Relaxed structures: SrFeRhAs2

One point defect at a time was put into SrFeRhAs2: As-on-Fe antisite; Rh-on-Fe antisite; Sr vacancy. The perfect cell has 25 atoms. Its lattice was held, and the atoms relaxed.

SrFeRhAs2 (I-4m2), relaxed in PBEsol:
{"group": "I-4m2", "cell": {"a": 3.972, "c": 11.715}, "sites": [["As", "4e", 0, 0, 0.3601], ["Fe", "2c", 0, 0.5, 0.25], ["Rh", "2d", 0, 0.5, 0.75], ["Sr", "2a", 0, 0, 0]]}

A neutral As-on-Fe antisite in SrFeRhAs2 (I-4m2), 25-atom cell, relaxed in r2SCAN:
{"group": "I-4", "cell": {"a": 8.927, "c": 12.003}, "sites": [["As", "2c", 0, 0.5, 0.25], ["As", "4e", 0, 0, 0.1439], ["As", "8g", 0.1029, 0.2997, 0.6434], ["As", "8g", 0.1205, 0.2684, 0.3705], ["Fe", "8g", 0.0956, 0.7976, 0.7517], ["Rh", "2d", 0, 0.5, 0.75], ["Rh", "8g", 0.095, 0.7931, 0.2522], ["Sr", "2b", 0, 0, 0.5], ["Sr", "8g", 0.0912, 0.3012, 0.0054]]}

A neutral As-on-Fe antisite in SrFeRhAs2 (I-4m2), 25-atom cell, relaxed in PBEsol:
{"group": "I-4", "cell": {"a": 8.881, "c": 11.715}, "sites": [["As", "2c", 0, 0.5, 0.25], ["As", "4e", 0, 0, 0.1403], ["As", "8g", 0.1013, 0.2988, 0.6403], ["As", "8g", 0.1193, 0.2695, 0.3722], ["Fe", "8g", 0.0959, 0.7973, 0.7532], ["Rh", "2d", 0, 0.5, 0.75], ["Rh", "8g", 0.0954, 0.7941, 0.2516], ["Sr", "2b", 0, 0, 0.5], ["Sr", "8g", 0.0915, 0.3015, 0.0047]]}

A neutral Rh-on-Fe antisite in SrFeRhAs2 (I-4m2), 25-atom cell, relaxed in r2SCAN:
{"group": "I-4", "cell": {"a": 8.927, "c": 12.003}, "sites": [["As", "4e", 0, 0, 0.141], ["As", "8g", 0.1013, 0.3015, 0.6417], ["As", "8g", 0.1057, 0.2869, 0.3588], ["Fe", "8g", 0.0965, 0.7994, 0.7511], ["Rh", "2c", 0, 0.5, 0.25], ["Rh", "2d", 0, 0.5, 0.75], ["Rh", "8g", 0.101, 0.8004, 0.2497], ["Sr", "2b", 0, 0, 0.5], ["Sr", "8g", 0.0984, 0.3015, 0.0026]]}

A neutral Rh-on-Fe antisite in SrFeRhAs2 (I-4m2), 25-atom cell, relaxed in PBEsol:
{"group": "I-4", "cell": {"a": 8.881, "c": 11.715}, "sites": [["As", "4e", 0, 0, 0.138], ["As", "8g", 0.1009, 0.3011, 0.6389], ["As", "8g", 0.1055, 0.2874, 0.362], ["Fe", "8g", 0.0967, 0.7993, 0.7513], ["Rh", "2c", 0, 0.5, 0.25], ["Rh", "2d", 0, 0.5, 0.75], ["Rh", "8g", 0.1008, 0.8003, 0.2496], ["Sr", "2b", 0, 0, 0.5], ["Sr", "8g", 0.0982, 0.3017, 0.0024]]}

A neutral Sr vacancy in SrFeRhAs2 (I-4m2), 25-atom cell, relaxed in r2SCAN:
{"group": "I-4", "cell": {"a": 8.927, "c": 12.003}, "sites": [["As", "4e", 0, 0, 0.3603], ["As", "8g", 0.0982, 0.2976, 0.8554], ["As", "8g", 0.099, 0.2975, 0.1447], ["Fe", "2d", 0, 0.5, 0.75], ["Fe", "8g", 0.0998, 0.8001, 0.2528], ["Rh", "2c", 0, 0.5, 0.25], ["Rh", "8g", 0.0999, 0.8004, 0.7464], ["Sr", "8g", 0.1138, 0.3062, 0.5002]]}

A neutral Sr vacancy in SrFeRhAs2 (I-4m2), 25-atom cell, relaxed in PBEsol:
{"group": "I-4", "cell": {"a": 8.881, "c": 11.715}, "sites": [["As", "4e", 0, 0, 0.3636], ["As", "8g", 0.0979, 0.2966, 0.8586], ["As", "8g", 0.0985, 0.2968, 0.1416], ["Fe", "2d", 0, 0.5, 0.75], ["Fe", "8g", 0.0999, 0.8001, 0.2533], ["Rh", "2c", 0, 0.5, 0.25], ["Rh", "8g", 0.1001, 0.8003, 0.7459], ["Sr", "8g", 0.1098, 0.3055, 0.5003]]}
